Relaxed structures: amorphous Co61B20Ti19

A learned potential made each cell by melting and quenching, and DFT then relaxed it at 0 K.

A cell of the glass, with its volume free (B20Co60Ti19), relaxed in r2SCAN:
99
Lattice="10.1599 0 0 0 10.1599 0 0 0 10.1599" pbc="T T T"
Co 3.267 2.019 0.141
Co 1.482 5.843 0.212
B 9.233 6.66 0.244
B 7.218 7.164 0.2
Co 0.364 8.629 0.206
Ti 2.916 9.86 0.417
Co 5.433 1.04 0.629
Co 3.969 7.747 0.724
Co 6.329 4.45 0.807
Ti 9.471 4.417 1.196
Ti 7.475 2.181 1.379
Co 8.414 8.275 1.391
B 1.819 1.699 1.489
Co 4.806 3.125 1.703
Co 10.105 2.338 1.799
Ti 3.943 5.693 1.825
Co 7.755 5.908 1.76
Co 6.023 7.465 1.792
Co 9.264 0.219 1.886
Co 2.318 3.706 1.882
Co 2.038 7.58 1.861
Co 4.754 9.495 2.085
B 1.542 5.567 2.193
B 0.204 8.573 2.206
Co 9.997 6.658 2.338
Co 7.009 9.912 2.382
Co 1.394 10.104 2.373
Co 3.475 1.308 2.676
B 3.044 9.239 3.129
Co 5.802 1.634 3.428
Co 7.061 3.783 3.417
Co 0.449 4.492 3.475
B 8.616 5.349 3.501
Co 6.134 5.833 3.52
Co 4.117 7.569 3.452
B 5.943 8.461 3.556
Co 8.546 1.483 3.687
Co 7.814 7.55 3.693
Ti 1.294 2.167 3.77
Ti 4.046 3.761 3.804
Co 1.495 8.13 4.004
Ti 9.728 9.267 4.353
Co 4.718 9.879 4.464
Co 2.331 0.173 4.638
Ti 2.044 5.81 4.707
Co 9.774 6.569 4.703
B 7.104 2.161 4.869
Ti 9.049 3.551 5.022
Co 4.358 5.767 4.997
Ti 7.181 9.903 5.053
Co 3.68 2.134 5.239
Co 5.931 7.557 5.386
Co 7.629 5.678 5.515
Co 0.085 1.127 5.61
Co 1.622 3.519 5.715
Ti 3.248 8.269 5.897
Ti 5.917 3.743 6.021
B 3.473 4.253 6.007
B 1.195 9.542 6.065
Co 5.727 1.312 6.245
B 3.937 0.433 6.271
Co 8.579 7.89 6.348
Co 0.955 7.616 6.415
Co 8.195 1.693 6.544
Co 10.102 5.286 6.556
Co 2.095 1.039 6.815
Co 5.297 9.164 6.951
B 6.785 5.458 7.382
Ti 4.432 5.885 7.359
Ti 0.325 2.724 7.466
Co 8.15 3.948 7.504
B 8.488 6.14 7.482
Co 7.42 9.762 7.557
Ti 3.618 2.846 7.776
Co 2.032 5.053 7.805
Co 6.596 7.416 7.824
Ti 9.801 9.957 7.832
B 2.331 7.142 7.923
Co 1.85 9.174 8.265
Co 4.073 0.423 8.353
Co 0.249 6.988 8.493
Ti 6.637 1.799 8.555
Co 5.907 4.135 8.603
Co 4.036 8.113 8.557
B 2.132 1.164 8.743
Co 9.891 4.753 8.942
Co 8.467 8.083 9.024
Co 7.707 5.677 9.274
B 3.227 6.331 9.338
Co 9.065 2.324 9.432
B 7.785 3.748 9.58
Co 5.403 6.34 9.72
B 2.117 7.734 9.726
B 5.027 2.871 9.842
Ti 1.404 3.322 9.829
Co 3.754 4.452 9.834
Ti 6.005 9.065 9.836
Co 8.215 0.125 9.957
Co 0.688 0.82 10.08

A cell of the glass, with its volume free (B20Co62Ti19), relaxed in r2SCAN:
101
Lattice="10.2176 0 0 0 10.2176 0 0 0 10.2176" pbc="T T T"
Ti 1.083 7.019 0.087
Co 3.383 2.325 0.283
Co 1.14 4.47 0.432
Co 4.947 5.869 0.37
Co 8.456 7.129 0.397
Co 5.484 3.497 0.637
Co 7.371 5.14 0.633
Ti 5.871 8.133 0.629
B 5.328 1.511 0.717
Co 0.954 2.11 0.71
B 3.238 6.641 0.901
Co 0.788 9.656 0.906
Co 8.252 9.379 1.23
Co 9.085 3.306 1.338
Co 2.759 8.465 1.601
Co 2.639 0.589 1.74
Ti 3.383 4.537 1.712
Co 9.691 5.608 1.8
B 7.162 3.616 1.986
Co 5.489 10.149 2.022
Co 7.171 1.651 2.189
B 2.401 2.523 2.205
Ti 9.874 1.067 2.443
Co 5.769 4.987 2.445
Co 7.278 7.128 2.448
Co 1.812 6.201 2.486
Ti 10.018 7.939 2.502
Co 0.809 3.601 2.598
Co 4.346 6.987 2.733
Ti 4.532 2.178 2.886
Co 8.026 5.064 3.253
B 2.433 7.812 3.526
Co 1.343 9.511 3.509
Co 8.124 9.582 3.474
Co 3.791 9.834 3.575
Co 8.989 3.006 3.873
B 4.515 4.414 3.859
Ti 6.007 8.558 3.91
B 8.019 1.272 4.034
Co 2.089 1.387 4.008
Co 2.596 3.715 4.112
Ti 0.285 5.119 4.375
Co 6.103 0.856 4.453
B 0.658 2.751 4.538
Ti 6.506 3.347 4.476
Co 5.942 6.012 4.489
B 9.816 9.053 4.645
Ti 8.39 7.087 4.76
Co 0.871 7.45 4.818
Co 9.932 0.925 4.889
Ti 3.193 6.002 4.92
Co 3.121 8.376 5.342
B 3.216 0.238 5.52
B 4.956 7.425 5.574
Co 4.33 3.766 5.769
Co 8.133 4.618 5.799
Co 8.044 2.088 5.886
Co 5.045 9.565 5.931
Ti 7.844 9.83 5.945
Co 1.23 9.707 6.052
Ti 2.134 2.188 6.379
Co 10.181 3.383 6.402
Co 6.73 7.799 6.44
Co 9.973 5.939 6.532
B 6.297 1.224 6.555
Co 4.392 1.567 6.653
Co 2.108 4.708 6.696
Co 9.542 8.357 6.666
Ti 5.914 5.453 6.795
B 8.096 6.521 7.083
Co 6.416 3.175 7.326
Ti 1.752 7.348 7.332
Co 4.326 7.502 7.385
Ti 9.94 0.976 7.513
B 8.443 3.071 7.555
Co 3.037 9.77 7.648
Co 7.631 1.138 8.066
Ti 5.707 9.568 8.142
Ti 4.182 3.827 8.429
Co 8.142 4.897 8.352
B 3.391 1.543 8.451
Co 0.533 5.077 8.455
Co 9.415 7.043 8.606
Co 0.606 9.078 8.609
Co 1.87 3.184 8.707
B 4.856 6.104 8.688
Co 8.13 9.062 8.729
Co 6.751 6.988 8.785
Co 5.321 1.738 8.924
Co 2.795 5.681 9.031
Co 9.755 2.988 9.119
B 6.19 4.881 9.117
Co 1.698 0.867 9.192
Co 3.738 7.836 9.548
B 2.3 9.192 9.716
Ti 7.417 2.819 9.798
Co 9.311 0.754 9.97
B 9.331 5.133 10.032
B 9.595 8.693 10.111
Co 4.094 10.174 10.122
Co 6.772 0.294 10.208

A cell of the glass, with its volume free (B20Co60Ti19), relaxed in r2SCAN:
99
Lattice="10.1684 0 0 0 10.1684 0 0 0 10.1684" pbc="T T T"
Co 6.706 8.062 0.028
Co 2.737 5.826 0.416
Co 3.85 3.543 0.471
Ti 0.004 2.64 0.705
Co 8.794 8.787 0.725
B 8.503 0.834 0.913
Co 4.282 1.051 0.968
B 1.91 3.947 1.047
B 7.542 4.18 0.998
Co 6.541 0.3 1.066
Co 4.744 8.572 1.226
Ti 5.219 5.56 1.37
Co 0.95 7.709 1.39
Co 5.948 2.898 1.476
Ti 8.73 6.151 1.639
Co 2.2 1.843 1.895
Ti 0.404 10.105 1.927
Co 0.884 5.439 2.18
Co 2.891 9.629 2.154
Co 8.163 2.51 2.28
B 4.142 2.816 2.32
Co 3.138 7.178 2.317
B 1.207 3.466 2.623
Co 3.145 4.68 2.564
Ti 6.664 8.059 2.642
B 5.137 10.048 2.575
Co 8.192 0.158 2.821
Co 7.001 4.8 2.915
Co 9.19 8.033 3.143
Co 0.028 1.884 3.311
Co 6.264 1.841 3.433
B 2.756 2.816 3.511
Co 4.01 1.225 3.569
Co 1.334 8.338 3.598
Co 4.775 6.407 3.834
Ti 9.275 4.037 3.987
B 8.035 6.364 3.954
Co 1.845 0.558 4.218
Ti 4.73 3.934 4.291
Co 10.154 6.217 4.308
Ti 3.948 8.875 4.341
Co 6.184 9.846 4.334
B 7.985 9.05 4.394
Co 1.606 4.076 4.459
B 6.523 5.61 4.614
Ti 2.374 6.33 4.679
Co 9.836 9.918 4.75
Co 8.107 1.492 4.919
Co 6.483 7.584 5.203
Co 6.846 3.444 5.274
Co 5.267 1.367 5.611
Co 0.194 2.218 5.642
Co 8.875 7.65 5.658
Ti 2.745 2.306 5.815
Co 8.168 5.354 5.795
Co 1.839 8.788 5.794
B 8.683 3.241 6.239
Co 3.376 4.811 6.206
B 1.096 0.473 6.281
Co 5.656 5.428 6.342
Co 7.773 9.577 6.331
B 9.974 9.084 6.583
Ti 0.63 4.524 6.71
Co 5.542 9.451 6.698
Co 0.565 7.002 6.782
Ti 4.184 7.34 6.788
Co 4.932 3.12 6.994
Co 9.332 0.816 7.202
Co 7.152 1.835 7.179
Ti 3.227 10.053 7.331
B 2.153 7.926 7.582
B 5.276 1.059 7.672
B 2.676 3.712 7.663
Ti 6.843 7.256 7.668
Ti 7.151 4.144 7.882
Co 8.861 6.001 7.922
Co 1.304 1.806 7.966
Co 2.471 6.075 8.13
Co 1.005 9.436 8.093
Co 9.433 2.969 8.191
Co 8.972 8.49 8.34
Co 3.488 2.074 8.661
Ti 4.498 4.888 8.719
Ti 7.279 0.059 8.873
Co 5.641 2.129 9.317
Co 1.571 4.039 9.255
Co 4.83 9.764 9.254
Ti 0.526 6.657 9.432
Co 4.78 7.15 9.356
Co 9.712 0.624 9.546
B 8.365 7.031 9.629
Co 9.164 4.712 9.839
Co 6.911 5.681 9.775
Ti 2.762 8.306 9.781
Co 7.827 2.409 9.947
Co 2.014 0.433 10.016
B 6.122 3.914 10.02
B 0.485 9.051 9.958
B 2.222 2.4 10.163

A cell of the glass, with its volume free (B20Co62Ti19), relaxed in r2SCAN:
101
Lattice="10.2399 0 0 0 10.2399 0 0 0 10.2399" pbc="T T T"
Co 6.407 5.878 0.014
Co 7.162 9.618 0.147
Co 0.609 4.901 0.226
B 6.036 7.888 0.227
Co 2.494 8.365 0.474
Co 3.009 5.224 0.687
Co 5.689 1.075 0.845
Ti 6.695 3.352 0.8
B 8.973 8.792 0.82
Co 0.026 7.186 0.872
Co 8.217 1.444 0.994
B 4.982 4.892 1.111
Co 8.442 5.578 1.182
Co 3.294 0.398 1.299
Ti 3.709 2.847 1.42
Co 9.488 3.494 1.437
Co 0.93 1.869 1.638
Co 7.471 7.639 1.615
Ti 0.671 9.685 1.745
Co 1.583 4.002 2.13
Ti 4.814 7.1 2.085
Co 5.576 9.3 2.05
Ti 1.85 6.793 2.343
B 9.288 1.754 2.64
Co 6.615 5.377 2.72
Ti 7.713 10.235 2.803
Co 3.929 5.028 2.938
Co 9.483 8.146 2.926
Co 3.241 9.049 2.925
Co 5.541 3.203 2.951
Co 7.867 3.237 3.033
Co 4.679 1.023 3.16
Ti 9.513 5.533 3.285
Ti 2.25 1.361 3.648
Co 0.048 3.063 3.805
Co 7.089 7.756 3.828
Co 10.021 0.494 4.013
Co 1.874 4.911 4.088
Co 3.266 7.096 4.399
Ti 1.396 8.937 4.481
Ti 5.177 9.177 4.587
B 8.67 3.977 4.787
Co 5.975 1.545 4.937
Ti 4.155 3.574 4.937
Ti 5.49 6.071 4.905
Co 8.321 1.996 4.955
Co 6.663 3.871 5.106
Co 0.703 6.745 5.077
Co 9.034 8.162 5.175
Co 1.93 2.986 5.398
Co 7.693 10.044 5.372
Co 8.063 5.854 5.524
B 10.23 2.264 5.657
Co 0.072 4.609 5.802
B 9.736 9.932 5.827
Co 6.664 7.876 6.131
Co 1.253 0.698 6.209
Ti 3.703 1.154 6.223
B 2.351 7.335 6.17
Co 3.285 9.067 6.181
Co 2.637 5.329 6.29
B 7.208 1.427 6.659
Co 4.469 7.018 6.814
Co 0.786 8.674 6.794
Co 5.743 0.018 6.983
Co 9.251 1.211 7.14
Co 5.619 2.822 7.116
Ti 8.286 3.539 7.094
B 1.102 6.463 7.154
Co 9.426 6.961 7.223
B 4.39 4.91 7.307
Co 0.855 2.882 7.426
Co 3.223 3.229 7.481
Co 6.33 5.314 7.71
B 7.473 7.001 7.658
Ti 8.162 9.318 7.703
B 4.308 8.863 7.952
Co 0.064 4.889 8.127
B 0.598 0.414 8.176
B 2.144 1.544 8.157
Co 2.491 7.515 8.188
B 8.331 5.698 8.3
Co 2.543 9.834 8.263
Co 6.066 8.111 8.462
Co 2.336 5.12 8.615
Co 7.222 1.541 8.766
B 6.522 3.508 8.754
B 5.996 10.111 8.908
Ti 4.347 1.536 9.085
Ti 0.421 8.386 9.171
Co 4.681 4.115 9.331
Ti 4.283 6.65 9.37
Ti 9.931 2.346 9.47
Co 8.298 4.122 9.472
Co 8.238 7.499 9.533
Co 9.334 0.042 9.593
B 9.424 5.967 9.641
Co 2.235 3.067 9.753
Co 1.626 0.637 10.013
B 1.832 6.62 10.043
Co 4.578 9.251 10.051
